Relaxed surfaces of MgZr4N5 (I4/m)

Miller indices refer to the conventional cell with roughly a = 7.2 Å, c = 4.5 Å. A slab's termination, or an adsorbate's site, needn't be the most stable one. Unless it was free, the lattice is the bulk crystal's, which may come from another functional.

A (310) slab (4 Mg, 20 N and 16 Zr atoms), relaxed in r2SCAN:
40
Lattice="4.5358 0 0 2.2679 11.3825 0 0 0 21.8953" pbc="T T F"
N 4.535 2.251 7.506
N 2.268 4.573 7.505
N 4.536 6.835 7.488
N 2.268 0.008 7.571
Zr 4.536 4.559 7.648
Zr 2.268 6.852 7.616
N 2.268 9.132 7.569
Mg 4.535 9.105 7.573
Zr 2.268 11.332 7.639
Zr 2.268 2.301 7.652
N 2.268 2.333 9.749
N 4.536 4.569 9.74
N 2.268 6.789 9.729
N 0 0.002 9.809
Mg 2.268 4.574 9.801
Zr 4.536 6.872 9.8
N 4.536 9.091 9.777
Zr 4.535 2.269 9.856
Zr 2.268 9.12 9.86
Zr 4.536 11.334 9.873
Zr 2.268 2.284 12.039
Zr 4.536 4.601 12.022
Zr 2.268 6.815 12.035
N 4.536 2.22 12.147
N 2.268 4.551 12.086
N 4.536 6.844 12.118
Zr 4.536 9.064 12.095
Mg 2.268 11.362 12.094
N 2.268 9.146 12.166
N 4.536 11.366 12.156
Zr 4.536 2.252 14.243
Zr 4.536 11.377 14.247
N 4.536 4.545 14.324
Zr 2.268 4.603 14.256
N 2.268 6.803 14.326
Mg 4.536 6.83 14.322
Zr 2.268 9.083 14.279
N 2.268 2.302 14.389
N 4.536 9.1 14.407
N 2.268 11.363 14.39

A (310) slab with S added as an adsorbate (8 Mg, 40 N, 1 S and 32 Zr atoms), relaxed in r2SCAN with the first 40 atoms held:
81
Lattice="9.0717 0 0 2.2679 11.3825 0 0 0 21.8953" pbc="T T F"
N 4.536 6.835 6.238
N 9.072 6.835 6.238
N 2.268 0.008 6.321
N 6.803 0.008 6.321
N 4.535 2.251 6.256
N 9.071 2.251 6.256
N 2.268 4.573 6.255
N 6.803 4.573 6.255
N 2.268 9.132 6.319
Mg 4.535 9.105 6.323
N 6.804 9.132 6.319
Mg 9.071 9.105 6.323
Zr 2.268 2.301 6.402
Zr 6.804 2.301 6.402
Zr 4.536 4.559 6.398
Zr 9.072 4.559 6.398
Zr 2.268 6.852 6.366
Zr 6.803 6.852 6.366
Zr 2.268 11.332 6.389
Zr 6.804 11.332 6.389
N 2.268 2.333 8.499
N 6.804 2.333 8.499
N 4.536 4.569 8.49
N 9.071 4.569 8.49
N 2.268 6.789 8.479
N 6.804 6.789 8.479
N 4.536 9.091 8.527
N 9.071 9.091 8.527
N 0 0.002 8.559
N 4.536 0.002 8.559
Zr 4.535 2.269 8.606
Zr 9.071 2.269 8.606
Mg 2.268 4.574 8.551
Mg 6.804 4.574 8.551
Zr 4.536 6.872 8.55
Zr 9.072 6.872 8.55
Zr 2.268 9.12 8.61
Zr 6.804 9.12 8.61
Zr 4.536 11.334 8.623
Zr 9.072 11.334 8.623
Zr 2.291 2.3 10.8
Zr 6.757 2.273 10.798
Zr 4.514 4.605 10.78
Zr 9.107 4.6 10.773
Zr 2.27 6.794 10.809
Zr 6.813 6.826 10.78
Zr 4.534 9.064 10.842
Mg 4.527 0.019 10.883
N 4.53 2.245 10.947
N 9.056 2.224 10.904
N 2.271 4.545 10.875
N 6.82 4.553 10.863
N 4.541 6.848 10.86
N 9.079 6.843 10.877
N 2.267 9.146 10.932
Zr 9.072 9.078 10.852
N 6.804 9.155 10.929
N 4.532 11.374 10.917
N 9.056 11.375 10.925
Mg 11.333 11.368 10.857
N 2.183 2.229 12.943
N 4.635 4.615 12.898
Zr 6.779 0.008 13.023
Zr 9.066 2.245 12.991
Zr 6.781 4.618 13.022
Zr 2.262 9.098 13.045
Zr 6.802 9.099 13.039
Zr 4.53 11.375 13.009
N 6.774 2.33 13.141
N 9.108 4.525 13.057
N 2.281 6.787 13.086
Mg 4.55 6.839 13.074
N 6.819 6.817 13.063
Mg 9.08 6.821 13.078
N 4.534 9.097 13.134
N 9.075 9.106 13.144
N 11.323 11.357 13.149
N 4.517 -0.001 13.176
Zr 4.486 2.302 13.251
Zr 2.312 4.586 13.295
S 3.364 3.482 15.322

A (310) slab with S added as an adsorbate (8 Mg, 40 N, 1 S and 32 Zr atoms), relaxed in r2SCAN with the first 40 atoms held:
81
Lattice="9.0717 0 0 2.2679 11.3825 0 0 0 21.8953" pbc="T T F"
N 4.536 6.835 6.238
N 9.072 6.835 6.238
N 2.268 0.008 6.321
N 6.803 0.008 6.321
N 4.535 2.251 6.256
N 9.071 2.251 6.256
N 2.268 4.573 6.255
N 6.803 4.573 6.255
N 2.268 9.132 6.319
Mg 4.535 9.105 6.323
N 6.804 9.132 6.319
Mg 9.071 9.105 6.323
Zr 2.268 2.301 6.402
Zr 6.804 2.301 6.402
Zr 4.536 4.559 6.398
Zr 9.072 4.559 6.398
Zr 2.268 6.852 6.366
Zr 6.803 6.852 6.366
Zr 2.268 11.332 6.389
Zr 6.804 11.332 6.389
N 2.268 2.333 8.499
N 6.804 2.333 8.499
N 4.536 4.569 8.49
N 9.071 4.569 8.49
N 2.268 6.789 8.479
N 6.804 6.789 8.479
N 4.536 9.091 8.527
N 9.071 9.091 8.527
N 0 0.002 8.559
N 4.536 0.002 8.559
Zr 4.535 2.269 8.606
Zr 9.071 2.269 8.606
Mg 2.268 4.574 8.551
Mg 6.804 4.574 8.551
Zr 4.536 6.872 8.55
Zr 9.072 6.872 8.55
Zr 2.268 9.12 8.61
Zr 6.804 9.12 8.61
Zr 4.536 11.334 8.623
Zr 9.072 11.334 8.623
Zr 2.267 2.326 10.788
Zr 6.802 2.275 10.793
N 2.267 4.548 10.773
Zr 4.487 4.602 10.784
Zr 9.121 4.603 10.782
Zr 2.27 6.774 10.828
Zr 6.803 6.818 10.784
Zr 4.533 9.063 10.847
N 4.535 2.23 10.918
N 9.071 2.233 10.918
N 6.804 4.549 10.877
N 4.534 6.838 10.874
N 9.076 6.843 10.873
N 2.268 9.139 10.925
N 6.804 9.147 10.926
Zr 9.075 9.076 10.85
Mg 2.275 11.372 10.861
N 4.535 11.377 10.919
Mg 6.797 11.373 10.858
N 9.072 11.374 10.916
Zr 6.803 0.003 13.009
N 2.266 2.29 13.033
Zr 4.527 2.261 13.023
Zr 9.08 2.263 13.021
N 4.568 4.533 13.003
N 9.041 4.536 13.006
Zr 6.803 4.613 13.032
N 2.272 6.851 13.032
Zr 2.265 9.086 13.047
Zr 6.807 9.098 13.039
Zr 4.535 11.376 13.006
N 6.803 2.325 13.13
Mg 4.532 6.827 13.093
N 6.803 6.805 13.063
Mg 9.075 6.826 13.087
N 4.537 9.107 13.131
N 9.072 9.104 13.139
N 2.272 11.371 13.147
N 6.799 11.369 13.146
Zr 2.273 4.617 13.486
S 2.295 4.392 15.771

A (310) slab (8 Mg, 40 N and 32 Zr atoms), relaxed in HSE06+D4 with the first 40 atoms held:
80
Lattice="9.0717 0 0 2.2679 11.3825 0 0 0 21.8953" pbc="T T F"
N 4.536 6.835 6.238
N 9.072 6.835 6.238
N 2.268 0.008 6.321
N 6.803 0.008 6.321
N 4.535 2.251 6.256
N 9.071 2.251 6.256
N 2.268 4.573 6.255
N 6.803 4.573 6.255
N 2.268 9.132 6.319
Mg 4.535 9.105 6.323
N 6.804 9.132 6.319
Mg 9.071 9.105 6.323
Zr 2.268 2.301 6.402
Zr 6.804 2.301 6.402
Zr 4.536 4.559 6.398
Zr 9.072 4.559 6.398
Zr 2.268 6.852 6.366
Zr 6.803 6.852 6.366
Zr 2.268 11.332 6.389
Zr 6.804 11.332 6.389
N 2.268 2.333 8.499
N 6.804 2.333 8.499
N 4.536 4.569 8.49
N 9.071 4.569 8.49
N 2.268 6.789 8.479
N 6.804 6.789 8.479
N 4.536 9.091 8.527
N 9.071 9.091 8.527
N 0 0.002 8.559
N 4.536 0.002 8.559
Zr 4.535 2.269 8.606
Zr 9.071 2.269 8.606
Mg 2.268 4.574 8.551
Mg 6.804 4.574 8.551
Zr 4.536 6.872 8.55
Zr 9.072 6.872 8.55
Zr 2.268 9.12 8.61
Zr 6.804 9.12 8.61
Zr 4.536 11.334 8.623
Zr 9.072 11.334 8.623
Zr 2.271 2.28 10.741
Zr 6.807 2.28 10.741
Zr 4.536 4.609 10.735
Zr 9.072 4.609 10.735
N 2.27 4.545 10.817
N 6.806 4.545 10.817
Zr 2.269 6.811 10.755
N 4.537 6.842 10.833
Zr 6.804 6.811 10.755
N 9.073 6.842 10.833
Zr 4.536 9.06 10.815
Zr 9.072 9.06 10.815
Mg 2.269 11.367 10.811
Mg 6.804 11.367 10.811
N 4.539 2.239 10.871
N 9.075 2.239 10.871
N 2.269 9.141 10.88
N 6.804 9.141 10.88
N 4.537 11.371 10.87
N 9.073 11.371 10.87
Zr 2.27 0.005 12.938
Zr 6.805 0.005 12.938
Zr 4.537 2.244 12.928
Zr 9.073 2.244 12.928
N 4.537 4.536 13.008
N 9.073 4.536 13.008
Zr 2.269 4.59 12.957
Zr 6.805 4.59 12.957
N 2.269 6.793 13.016
Mg 4.537 6.827 13.01
N 6.805 6.793 13.016
Mg 9.073 6.827 13.01
Zr 2.269 9.108 12.972
Zr 6.805 9.108 12.972
N 2.268 2.313 13.097
N 6.804 2.313 13.097
N 4.536 9.113 13.097
N 9.072 9.113 13.097
N 2.269 11.358 13.074
N 6.805 11.358 13.074

A (310) slab with S added as an adsorbate (8 Mg, 40 N, 1 S and 32 Zr atoms), relaxed in HSE06+D4 with the first 40 atoms held:
81
Lattice="9.0717 0 0 2.2679 11.3825 0 0 0 21.8953" pbc="T T F"
N 4.536 6.835 6.238
N 9.072 6.835 6.238
N 2.268 0.008 6.321
N 6.803 0.008 6.321
N 4.535 2.251 6.256
N 9.071 2.251 6.256
N 2.268 4.573 6.255
N 6.803 4.573 6.255
N 2.268 9.132 6.319
Mg 4.535 9.105 6.323
N 6.804 9.132 6.319
Mg 9.071 9.105 6.323
Zr 2.268 2.301 6.402
Zr 6.804 2.301 6.402
Zr 4.536 4.559 6.398
Zr 9.072 4.559 6.398
Zr 2.268 6.852 6.366
Zr 6.803 6.852 6.366
Zr 2.268 11.332 6.389
Zr 6.804 11.332 6.389
N 2.268 2.333 8.499
N 6.804 2.333 8.499
N 4.536 4.569 8.49
N 9.071 4.569 8.49
N 2.268 6.789 8.479
N 6.804 6.789 8.479
N 4.536 9.091 8.527
N 9.071 9.091 8.527
N 0 0.002 8.559
N 4.536 0.002 8.559
Zr 4.535 2.269 8.606
Zr 9.071 2.269 8.606
Mg 2.268 4.574 8.551
Mg 6.804 4.574 8.551
Zr 4.536 6.872 8.55
Zr 9.072 6.872 8.55
Zr 2.268 9.12 8.61
Zr 6.804 9.12 8.61
Zr 4.536 11.334 8.623
Zr 9.072 11.334 8.623
Zr 4.517 4.613 10.745
Zr 9.106 4.609 10.749
Mg 4.526 0.019 10.844
Zr 2.293 2.306 10.766
Zr 6.762 2.284 10.763
N 6.822 4.55 10.831
Zr 2.271 6.785 10.776
Zr 6.814 6.816 10.752
N 9.081 6.842 10.846
N 4.542 6.85 10.832
Zr 4.533 9.056 10.811
Zr 9.07 9.067 10.822
Mg 11.333 11.367 10.823
N 9.058 2.236 10.869
N 4.529 2.253 10.919
N 2.274 4.544 10.855
N 2.268 9.131 10.893
N 6.804 9.137 10.889
N 4.533 11.372 10.879
N 9.056 11.38 10.886
N 4.651 4.613 12.85
N 2.173 2.22 12.892
Zr 9.066 2.239 12.932
Zr 4.532 11.377 12.948
Zr 6.778 0.007 12.96
N 9.111 4.513 13.001
Zr 6.772 4.615 12.973
N 2.276 6.784 13.031
Mg 4.549 6.837 13.018
N 6.822 6.809 13.009
Mg 9.082 6.819 13.023
Zr 2.265 9.104 12.985
Zr 6.802 9.111 12.981
N 6.782 2.333 13.081
N 4.531 9.107 13.084
N 9.072 9.122 13.094
N 6.786 11.376 13.105
N 11.322 11.355 13.079
Zr 4.487 2.293 13.161
Zr 2.308 4.582 13.219
S 3.367 3.477 15.225
